Relaxed crystal structures

Li2MnSi2O6 (Fdd2), relaxed in r2SCAN+U:
{"group": "Fdd2", "cell": {"a": 7.296, "b": 19.338, "c": 7.184}, "sites": [["Li", "16b", 0.02, 0.1676, 0], ["Mn", "8a", 0, 0, 0.0059], ["Si", "16b", 0.0704, 0.3334, 0.9307], ["O", "16b", 0.015, 0.2421, 0.4027], ["O", "16b", 0.0221, 0.087, 0.8384], ["O", "16b", 0.0992, 0.1117, 0.4786]]}

BaMnO3 (P63cm), relaxed in r2SCAN+U:
{"group": "P6_3cm", "cell": {"a": 9.906, "c": 4.868}, "sites": [["Ba", "6c", 0.3339, 0, 0.728], ["Mn", "2a", 0, 0, 0.0388], ["Mn", "4b", "1/3", "2/3", 0.9337], ["O", "6c", 0.1477, 0, 0.2908], ["O", "12d", 0.4812, 0.6668, 0.1822]]}

BaMn2O3 (Immm), relaxed in r2SCAN+U:
{"group": "Immm", "cell": {"a": 4.38, "b": 10.972, "c": 3.546}, "sites": [["Ba", "2a", 0, 0, 0], ["Mn", "4g", 0, 0.312, 0], ["O", "2d", 0.5, 0, 0.5], ["O", "4h", 0, 0.2043, 0.5]]}

CaMn2O3 (P-3m1), relaxed in r2SCAN+U:
{"group": "P-3m1", "cell": {"a": 3.245, "c": 7.781}, "sites": [["Ca", "1a", 0, 0, 0], ["Mn", "2d", "1/3", "2/3", 0.6586], ["O", "1b", 0, 0, 0.5], ["O", "2d", "1/3", "2/3", 0.1795]]}

SrMn2O3 (Immm), relaxed in r2SCAN+U:
{"group": "Immm", "cell": {"a": 4.342, "b": 10.904, "c": 3.326}, "sites": [["Sr", "2a", 0, 0, 0], ["Mn", "4g", 0, 0.3132, 0], ["O", "2d", 0.5, 0, 0.5], ["O", "4h", 0, 0.1907, 0.5]]}

Sr2CaMn6O9 (Immm), relaxed in r2SCAN+U:
{"group": "Immm", "cell": {"a": 4.331, "b": 10.862, "c": 9.824}, "sites": [["Ca", "2a", 0, 0, 0], ["Sr", "4i", 0, 0, 0.3318], ["Mn", "4g", 0, 0.3125, 0], ["Mn", "8l", 0, 0.314, 0.3343], ["O", "2d", 0.5, 0, 0.5], ["O", "4j", 0.5, 0, 0.1591], ["O", "4h", 0, 0.1895, 0.5], ["O", "8l", 0, 0.1864, 0.165]]}

BaYMn2O5 (P4/nmm), relaxed in r2SCAN+U:
{"group": "P4/nmm", "origin": 2, "cell": {"a": 5.564, "c": 7.611}, "sites": [["Y", "2b", 0.75, 0.25, 0.5], ["Ba", "2a", 0.75, 0.25, 0], ["Mn", "2c", 0.25, 0.25, 0.2747], ["Mn", "2c", 0.25, 0.25, 0.7396], ["O", "8j", 0.4937, 0.4937, 0.3159], ["O", "2c", 0.25, 0.25, 0.0048]]}

SrMgMnO3 (Imm2), relaxed in r2SCAN+U:
{"group": "Imm2", "cell": {"a": 4.235, "b": 3.337, "c": 10.777}, "sites": [["Sr", "2a", 0, 0, 0], ["Mn", "2a", 0, 0, 0.3117], ["Mg", "2a", 0, 0, 0.6869], ["O", "2a", 0, 0, 0.5027], ["O", "2b", 0, 0.5, 0.1892], ["O", "2b", 0, 0.5, 0.7958]]}

SrMn2O3 (Cmc21), relaxed in r2SCAN+U:
{"group": "Cmc2_1", "cell": {"a": 10.935, "b": 6.141, "c": 5.485}, "sites": [["Sr", "4a", 0, 0.3022, 0.94], ["Mn", "8b", 0.1748, 0.8229, 0.9505], ["O", "8b", 0.1888, 0.8656, 0.3205], ["O", "4a", 0, 0.3006, 0.4027]]}

SrMn2O3 (P-3m1), relaxed in r2SCAN+U:
{"group": "P-3m1", "cell": {"a": 3.329, "c": 7.984}, "sites": [["Sr", "1a", 0, 0, 0], ["Mn", "2d", "1/3", "2/3", 0.651], ["O", "1b", 0, 0, 0.5], ["O", "2d", "1/3", "2/3", 0.195]]}
